Relaxed crystal structures

Mg3Ga2S6 (R3), relaxed in r2SCAN+rVV10:
{"group": "R3", "cell": {"a": 6.803, "c": 18.71}, "sites": [["Mg", "9b", 0.0042, 0.3156, 0], ["Ga", "3a", 0, 0, 0.1695], ["Ga", "3a", 0, 0, 0.5056], ["S", "3a", 0, 0, 0.2917], ["S", "3a", 0, 0, 0.6285], ["S", "3a", 0, 0, 0.949], ["S", "9b", 0.031, 0.335, 0.1315]]}

TlZn2Ga3S8 (P-4), relaxed in r2SCAN+rVV10:
{"group": "P-4", "cell": {"a": 5.392, "c": 10.432}, "sites": [["Zn", "1a", 0, 0, 0], ["Zn", "1d", 0.5, 0.5, 0.5], ["Tl", "1c", 0.5, 0.5, 0], ["Ga", "1b", 0, 0, 0.5], ["Ga", "2g", 0, 0.5, 0.2569], ["S", "4h", 0.2399, 0.2298, 0.1434], ["S", "4h", 0.7563, 0.7495, 0.6264]]}

TlZnGaS4 (I-4), relaxed in r2SCAN+rVV10:
{"group": "I-4", "cell": {"a": 5.538, "c": 10.411}, "sites": [["Zn", "2a", 0, 0, 0], ["Tl", "2b", 0, 0, 0.5], ["Ga", "2c", 0, 0.5, 0.25], ["S", "8g", 0.234, 0.2328, 0.1389]]}

HgInGaS4 (I-4), relaxed in r2SCAN+rVV10:
{"group": "I-4", "cell": {"a": 5.524, "c": 10.835}, "sites": [["Hg", "2a", 0, 0, 0], ["Ga", "2b", 0, 0, 0.5], ["In", "2c", 0, 0.5, 0.25], ["S", "8g", 0.2916, 0.252, 0.1309]]}

Tl2Zn3Ga4S12 (I-4), relaxed in r2SCAN+rVV10:
{"group": "I-4", "cell": {"a": 5.437, "c": 31.294}, "sites": [["Zn", "2a", 0, 0, 0], ["Zn", "4e", 0, 0, 0.3363], ["Tl", "4e", 0, 0, 0.1664], ["Ga", "2b", 0, 0, 0.5], ["Ga", "4f", 0, 0.5, 0.0803], ["Ga", "2d", 0, 0.5, 0.75], ["S", "8g", 0.2555, 0.2511, 0.0417], ["S", "8g", 0.7338, 0.2583, 0.1177], ["S", "8g", 0.7333, 0.7269, 0.2123]]}

Tl2Zn3Ga4S12 (I-4), relaxed in r2SCAN+rVV10:
{"group": "I-4", "cell": {"a": 5.287, "c": 32.759}, "sites": [["Zn", "2a", 0, 0, 0], ["Zn", "4e", 0, 0, 0.3285], ["Ga", "4e", 0, 0, 0.1716], ["Ga", "2b", 0, 0, 0.5], ["Tl", "4f", 0, 0.5, 0.0852], ["Ga", "2d", 0, 0.5, 0.75], ["S", "8g", 0.2839, 0.2253, 0.0412], ["S", "8g", 0.7296, 0.2204, 0.1304], ["S", "8g", 0.7634, 0.7448, 0.213]]}

ZnGa2Sn2S8 (P-4), relaxed in r2SCAN+rVV10:
{"group": "P-4", "cell": {"a": 5.229, "c": 11.026}, "sites": [["Zn", "1a", 0, 0, 0], ["Ga", "2g", 0, 0.5, 0.2506], ["Sn", "2g", 0, 0.5, 0.743], ["S", "4h", 0.2554, 0.2713, 0.1154], ["S", "4h", 0.2372, 0.7356, 0.3791]]}

HgInGaS4 (I-4), relaxed in r2SCAN:
{"group": "I-4", "cell": {"a": 5.571, "c": 10.933}, "sites": [["Hg", "2a", 0, 0, 0], ["Ga", "2b", 0, 0, 0.5], ["In", "2c", 0, 0.5, 0.25], ["S", "8g", 0.2879, 0.2562, 0.1292]]}

Hg3In2Ga4S12 (I-4), relaxed in r2SCAN+rVV10:
{"group": "I-4", "cell": {"a": 5.644, "c": 31.108}, "sites": [["Hg", "2a", 0, 0, 0], ["Hg", "4e", 0, 0, 0.3364], ["In", "4e", 0, 0, 0.1662], ["Ga", "2b", 0, 0, 0.5], ["Ga", "4f", 0, 0.5, 0.0803], ["Ga", "2d", 0, 0.5, 0.75], ["S", "8g", 0.2682, 0.2718, 0.0441], ["S", "8g", 0.7608, 0.2411, 0.1162], ["S", "8g", 0.7522, 0.7546, 0.2139]]}

Hg4In3Ga5S16 (I-4), relaxed in r2SCAN:
{"group": "I-4", "cell": {"a": 8.085, "c": 20.848}, "sites": [["Ga", "2a", 0, 0, 0], ["In", "2b", 0, 0, 0.5], ["In", "2c", 0, 0.5, 0.25], ["In", "2d", 0, 0.5, 0.75], ["Hg", "4e", 0, 0, 0.2549], ["Hg", "4f", 0, 0.5, -0.0013], ["Ga", "8g", 0.2415, 0.7536, 0.1233], ["S", "8g", 0.2286, 0.9944, 0.0656], ["S", "8g", 0.2449, 0.9944, 0.5713], ["S", "8g", 0.2472, 0.4992, 0.3198], ["S", "8g", 0.2386, 0.4899, 0.8242]]}

Hg4In3Ga5S16 (I-4), relaxed in r2SCAN+rVV10:
{"group": "I-4", "cell": {"a": 8.008, "c": 20.736}, "sites": [["Ga", "2a", 0, 0, 0], ["In", "2b", 0, 0, 0.5], ["In", "2c", 0, 0.5, 0.25], ["In", "2d", 0, 0.5, 0.75], ["Hg", "4e", 0, 0, 0.2552], ["Hg", "4f", 0, 0.5, -0.0016], ["Ga", "8g", 0.2414, 0.7536, 0.1233], ["S", "8g", 0.2289, 0.9981, 0.0664], ["S", "8g", 0.2453, 0.998, 0.5722], ["S", "8g", 0.2477, 0.503, 0.3206], ["S", "8g", 0.2387, 0.4936, 0.8251]]}
